Relaxed structures: amorphous Fe77Nb10B7Si6

A learned potential made each cell by melting and quenching, and DFT then relaxed it at 0 K.

A cell of the glass, with its volume free (B7Fe75Nb9Si6), relaxed in r2SCAN:
97
Lattice="10.5289 0 0 0 10.5289 0 0 0 10.5289" pbc="T T T"
Fe 1.802 7.601 0.014
Fe 4.694 4.205 0.439
Fe 7.126 5.645 0.44
Si 3.417 9.621 0.356
B 5.008 6.261 0.528
Fe 8.916 3.536 0.653
Fe 0.653 4.535 0.689
Fe 9.582 0.568 0.787
Si 10.396 8.806 0.817
Fe 4.513 1.613 0.981
Si 2.506 3 1.098
Fe 2.872 5.596 1.166
Fe 1.67 0.467 1.33
Fe 5.71 9.969 1.274
Si 6.588 3.649 1.834
Fe 6.451 7.625 1.757
Fe 4.099 7.798 1.773
Fe 7.309 1.446 1.917
Fe 8.78 7.52 2.059
Fe 0.332 2.276 2.215
Fe 1.964 8.597 2.26
Fe 7.969 9.724 2.312
Fe 5.457 5.627 2.512
Nb 0.505 6.548 2.477
Fe 8.398 5.32 2.61
B 9.267 1.013 2.742
Fe 3.721 10.25 2.659
Fe 4.152 3.789 2.926
Fe 1.487 4.247 3.008
Fe 8.723 3.012 3.142
Fe 10.288 9.753 3.092
Fe 5.35 1.424 3.276
Fe 2.716 1.988 3.38
Fe 3.08 6.324 3.599
B 5.066 7.363 3.637
Fe 5.822 9.494 3.753
Fe 7.093 7.187 3.971
Fe 6.521 3.302 4.125
Fe 1.776 10.477 4.105
Fe 8.034 0.818 4.288
Fe 1.343 8.197 4.549
Fe 10.073 4.433 4.596
Fe 3.638 8.567 4.556
Nb 9.378 7.442 4.705
Nb 0.075 1.981 4.829
Si 3.966 0.418 4.979
Fe 2.66 4.278 5.011
Fe 7.879 4.938 5.125
B 8.21 2.708 5.229
Nb 5.171 5.519 5.204
Si 1.112 5.998 5.211
Fe 4.488 2.816 5.3
B 5.611 7.867 5.312
Fe 7.503 9.296 5.454
Fe 10.236 9.939 5.527
Fe 6.195 1.08 5.639
Fe 2.359 1.988 5.987
Fe 7.241 6.974 6.399
Fe 5.127 9.47 6.53
Fe 2.904 7.027 6.591
Fe 8.64 0.946 6.681
Fe 1.112 4.055 6.835
Fe 0.617 7.82 6.794
Nb 2.274 9.824 6.765
Fe 9.288 3.349 6.875
Nb 6.656 3.414 7.038
Fe 8.899 8.604 7.247
Fe 4.25 1.199 7.326
Nb 9.55 5.873 7.252
Nb 3.732 4.508 7.395
Fe 5.21 7.192 7.534
B 0.089 9.741 7.604
Nb 0.601 1.541 7.808
Fe 6.67 1.059 8.023
Fe 6.843 9.221 8.24
B 1.948 7.893 8.405
Fe 3.693 8.904 8.639
Fe 1.318 5.908 8.695
Fe 7.612 6.933 8.754
Fe 8.054 4.534 8.916
Fe 8.753 2.101 9.037
Fe 10.371 3.999 9.008
Fe 5.712 5.284 9.017
Fe 10.313 7.97 9.034
Fe 4.599 2.766 9.062
Fe 9.299 10.265 9.096
Fe 2.259 3.653 9.257
Fe 3.589 6.438 9.45
Fe 5.061 0.147 9.462
Fe 1.274 9.877 9.51
Fe 2.814 1.158 9.556
Fe 5.533 8.008 10.012
Fe 6.686 2.886 10.115
Fe 7.305 0.446 10.319
Fe 0.564 2.073 10.308
Fe 9.523 6.146 10.457
Fe 8.018 8.589 10.501

A cell of the glass, with its volume free (B7Fe78Nb11Si6), relaxed in r2SCAN:
102
Lattice="10.7436 0 0 0 10.7436 0 0 0 10.7436" pbc="T T T"
Fe 5.316 2.57 0.036
Nb 0.272 6.723 0.009
Nb 8.372 8.377 0.002
Fe 2.601 2.277 0.216
Fe 9.749 3.8 0.247
Fe 0.236 1.774 0.416
Fe 4.1 0.208 0.497
Fe 7.75 2.724 0.809
Fe 2.699 8.78 0.928
Fe 8.688 5.748 0.998
Nb 5.458 8.5 0.95
Nb 0.004 9.722 0.96
Fe 3.34 6.394 1.148
Fe 1.18 4.627 1.225
Fe 6.24 4.896 1.229
Fe 3.793 4.054 1.485
Si 1.978 0.45 1.784
Nb 6.338 0.578 1.828
Fe 8.089 9.559 2.097
Fe 9.359 1.068 2.211
Fe 3.95 1.71 2.263
Fe 9.632 7.787 2.292
Fe 1.689 2.749 2.613
Fe 5.857 2.99 2.616
Fe 10.033 3.369 2.587
Fe 1.163 6.825 2.587
Fe 7.126 6.958 2.591
Fe 3.98 10.073 2.742
B 7.763 2.293 2.865
Fe 7.854 4.429 2.988
Fe 4.135 7.623 3.084
Fe 1.662 9.31 3.239
B 0.643 4.658 3.418
Fe 2.657 5.145 3.403
Fe 9.655 5.893 3.62
Fe 6.08 9.169 3.564
Fe 10.059 9.828 3.562
Nb 5.258 5.28 3.696
B 8.877 2.406 4.138
Fe 3.93 3.074 4.098
Fe 2.53 0.893 4.219
Nb 7.805 0.376 4.277
Fe 10.666 1.31 4.445
Fe 8.186 8.161 4.397
Fe 5.212 0.92 4.463
Fe 2.324 7.556 4.611
Fe 10.616 7.786 4.784
Fe 6.943 3.124 4.875
Fe 1.539 3.322 4.94
Fe 9.643 4.012 5.05
Fe 7.532 5.658 5.169
Fe 1.005 5.615 5.333
Fe 5.758 7.353 5.271
Nb 3.915 9.468 5.264
B 3.227 4.458 5.391
Fe 0.967 9.896 5.512
Fe 9.186 9.872 5.828
Fe 6.602 9.608 5.982
Fe 3.718 6.284 6.069
Fe 5.293 4.459 6.189
Si 1.381 1.46 6.288
Fe 8.88 1.819 6.393
Fe 9.503 5.994 6.501
Fe 6.455 1.594 6.631
Nb 3.849 2.141 6.576
Si 7.723 7.69 6.742
Fe 1.849 7.931 6.847
Fe 0.078 3.442 7.071
Si 10.277 8.293 7.122
Fe 7.874 3.922 7.17
Fe 2.288 4.584 7.245
Fe 10.537 0.294 7.442
Fe 4.308 8.14 7.502
Nb 2.562 10.291 7.643
Fe 5.359 10.544 7.644
Fe 6.265 5.936 7.865
B 2.831 6.6 8.044
B 4.144 5.43 8.113
Fe 0.635 6.216 8.118
Nb 8.29 10.154 8.192
Si 5.633 3.348 8.273
Fe 1.441 1.82 8.654
Fe 8.816 7.04 8.729
Fe 6.42 8.376 8.737
Si 9.555 4.776 8.765
Fe 9.533 2.221 8.954
Fe 3.351 3.456 9.03
Fe 4.152 1.216 9.073
Fe 7.174 1.776 9.053
Fe 10.68 9.028 9.225
Fe 2.129 8.102 9.376
Fe 0.881 3.915 9.535
Fe 4.202 9.475 9.501
B 10.584 0.396 9.569
Fe 7.401 4.282 9.713
Fe 4.394 7.103 9.658
Fe 2.517 5.517 9.811
Fe 4.979 4.889 10.008
Fe 6.37 10.495 10.117
Fe 1.922 10.649 10.094
Fe 6.696 6.58 10.403
Fe 8.694 0.462 10.676

A cell of the glass, with its volume free (B7Fe75Nb9Si6), relaxed in r2SCAN:
97
Lattice="10.5425 0 0 0 10.5425 0 0 0 10.5425" pbc="T T T"
Fe 1.038 2.172 0.078
Fe 3.25 3.521 0.077
Nb 1.166 8.574 0.117
Fe 5.318 4.95 0.526
Fe 0.07 6.266 0.574
Fe 7.258 8.704 0.634
Fe 6.965 0.944 0.697
Fe 9.848 3.834 0.683
Nb 9.648 10.322 0.869
Nb 7.632 5.988 0.965
Nb 3.104 6.347 1.033
Fe 5.306 2.864 1.731
Fe 7.829 3.209 1.707
Fe 1.403 4.447 1.731
Fe 5.324 7.7 1.846
Nb 4.888 10.462 1.838
B 3.807 4.318 1.868
Fe 9.361 7.935 1.861
Fe 1.508 0.211 2.134
B 8.426 1.15 2.225
Fe 10.36 2.063 2.214
Nb 2.713 2.308 2.318
Fe 2.936 8.85 2.29
B 0.618 8.926 2.457
Si 9.606 5.439 2.622
Fe 5.414 5.415 2.784
Fe 1.192 6.903 2.772
Fe 7.471 9.835 2.82
Fe 6.651 1.731 3.167
Fe 9.92 10.341 3.475
Fe 3.057 4.869 3.647
Nb 7.526 7.049 3.693
Fe 0.433 3.776 3.826
Fe 7.602 4.255 3.861
Fe 3.46 7.123 4.014
Fe 5.376 8.736 4.028
Fe 3.773 0.712 4.121
Fe 8.807 1.765 4.194
Fe 10.017 8.052 4.157
Fe 5.063 3.268 4.403
Fe 0.796 1.375 4.531
Nb 1.803 9.324 4.577
Si 2.62 2.851 4.831
Fe 6.262 0.353 4.934
B 1.382 7.057 4.858
Fe 5.377 5.827 5.044
Fe 9.774 5.819 4.967
Fe 8.261 9.533 5.09
Fe 1.508 5.15 5.477
Fe 7.031 2.577 5.731
B 8.692 7.491 5.74
Fe 9.479 3.481 5.768
B 4.652 7.65 5.782
Fe 4.172 9.667 5.928
Fe 7.548 5.276 6.074
Fe 3.754 4.36 6.198
Fe 6.661 7.958 6.154
Fe 2.558 0.886 6.284
Si 4.841 1.677 6.415
Fe 2.811 7.152 6.505
Fe 0.221 7.674 6.465
Fe 0.394 10.28 6.646
Fe 1.226 2.939 6.689
Nb 8.837 1.137 7.015
Fe 6.441 10.126 7.195
Fe 5.737 3.831 7.339
Fe 10.378 5 7.306
Fe 5.291 6.34 7.404
Fe 8.812 9.023 7.369
Si 2.197 5.08 7.721
Fe 8.653 6.622 7.68
Fe 8.137 3.63 7.919
Fe 4.642 8.516 7.941
Fe 2.137 9.162 7.956
Fe 4.011 0.287 8.233
Fe 3.428 2.767 8.239
B 0.113 8.749 8.32
Si 1.678 1.149 8.392
Fe 6.432 1.615 8.419
Fe 10.384 2.802 8.564
Si 6.971 8.11 8.629
Fe 0.644 6.801 8.699
Fe 10.347 0.047 9.017
Fe 4.213 4.935 8.98
Fe 6.871 5.576 8.964
Fe 2.972 7.003 8.954
Fe 7.956 10.305 9.258
Fe 9.23 5.145 9.461
Fe 1.249 4.578 9.755
Fe 9.173 7.973 9.772
Fe 5.67 9.903 9.757
Fe 8.761 1.986 10.017
Fe 6.715 3.381 10.024
Fe 5.322 7.109 9.98
Fe 4.692 1.691 10.229
Fe 3.743 8.806 10.44
Fe 2.642 0.347 10.48

A cell of the glass, with its volume free (B7Fe79Nb11Si6), relaxed in r2SCAN:
103
Lattice="10.7709 0 0 0 10.7709 0 0 0 10.7709" pbc="T T T"
Fe 9.195 6.247 0.122
Fe 3.576 4.76 0.235
Fe 9.734 8.53 0.171
Fe 4.495 9.305 0.235
Fe 2.832 0.777 0.308
Fe 5.523 1.093 0.448
Fe 5.934 4.01 0.427
Fe 1.847 3.072 0.741
Si 7.533 2.269 0.924
Fe 9.937 2.191 0.965
Fe 2.909 7.003 1.027
Nb 8.52 10.636 0.978
Fe 2.009 9.251 1.082
Fe 10.484 4.493 1.341
Fe 7.105 5.932 1.391
B 5.695 7.644 1.503
Fe 0.279 6.938 1.627
Fe 0.736 0.629 1.811
Fe 6.247 9.684 1.839
Fe 4.123 2.935 1.875
Fe 8.248 7.963 1.991
Fe 4.105 0.15 2.145
Fe 10.487 9.326 2.221
B 2.594 1.593 2.342
Fe 4.892 5.561 2.271
B 9.124 6.08 2.283
Fe 8.367 4.003 2.407
Fe 2.024 5.202 2.484
Fe 6.332 1.252 2.673
Fe 4.034 8.558 2.711
Fe 8.831 1.721 3.156
Nb 0.709 2.713 3.233
Fe 1.69 8.054 3.253
Fe 8.072 10.114 3.435
Fe 6.146 3.572 3.548
Fe 10.455 5.364 3.664
Nb 6.446 7.812 3.77
Fe 4.136 1.676 3.999
Nb 2.189 0.007 4.062
Fe 3.441 4.167 4.145
Fe 8.009 5.717 4.126
Fe 3.83 6.575 4.054
Fe 10.406 10.686 4.107
Nb 9.672 7.896 4.31
Fe 5.187 10.216 4.285
Fe 6.705 1.403 4.979
B 8.687 0.77 5.118
Fe 1 4.122 5.13
Si 3.31 8.629 5.133
Nb 8.758 3.463 5.206
Nb 1.559 6.512 5.243
Fe 10.598 1.791 5.501
Nb 5.839 5.463 5.495
Fe 1.004 9.067 5.568
Fe 7.33 9.795 5.552
Si 4.787 3.05 5.69
Fe 2.299 2.089 6.044
Fe 7.896 7.4 6.131
B 1.005 0.293 6.185
Fe 9.888 5.624 6.205
Fe 5.393 8.407 6.183
Fe 9.61 9.992 6.352
Fe 2.976 4.396 6.606
Fe 3.921 6.587 6.635
Fe 6.728 2.966 6.865
Fe 3.109 10.541 6.877
Fe 5.63 0.319 7.052
Fe 10.553 7.733 7.093
Fe 8.031 0.915 7.246
Fe 0.407 3.546 7.268
Fe 7.789 5.161 7.275
Fe 2.413 8.128 7.502
Fe 4.094 2.201 7.709
Si 1.248 5.804 7.734
Fe 10.432 1.205 7.832
Fe 7.214 9.119 7.773
Fe 0.747 9.886 7.914
Si 8.846 3.143 8.044
Fe 6.117 6.901 7.962
Nb 5.061 4.55 8.41
Fe 8.73 7.256 8.527
Fe 4.751 8.814 8.558
Fe 1.973 1.395 8.845
Fe 9.966 5.226 8.846
Fe 2.317 3.854 8.877
Fe 9.17 9.785 8.904
Fe 3.179 6.217 9.021
Si 4.401 0.401 9.171
Fe 6.469 2.259 9.166
Fe 2.536 9.801 9.391
Fe 6.702 10.588 9.543
Fe 0.023 3.052 9.609
Fe 7.193 5.536 9.636
Nb 0.799 7.726 9.62
Fe 8.752 1.359 9.665
B 3.239 8 9.945
Fe 4.063 2.62 10.077
Fe 0.258 10.506 10.31
Fe 8.583 3.856 10.426
Nb 7.106 8.206 10.364
Fe 1.238 5.38 10.536
Fe 5.042 6.651 10.466
B 0.889 1.555 10.676
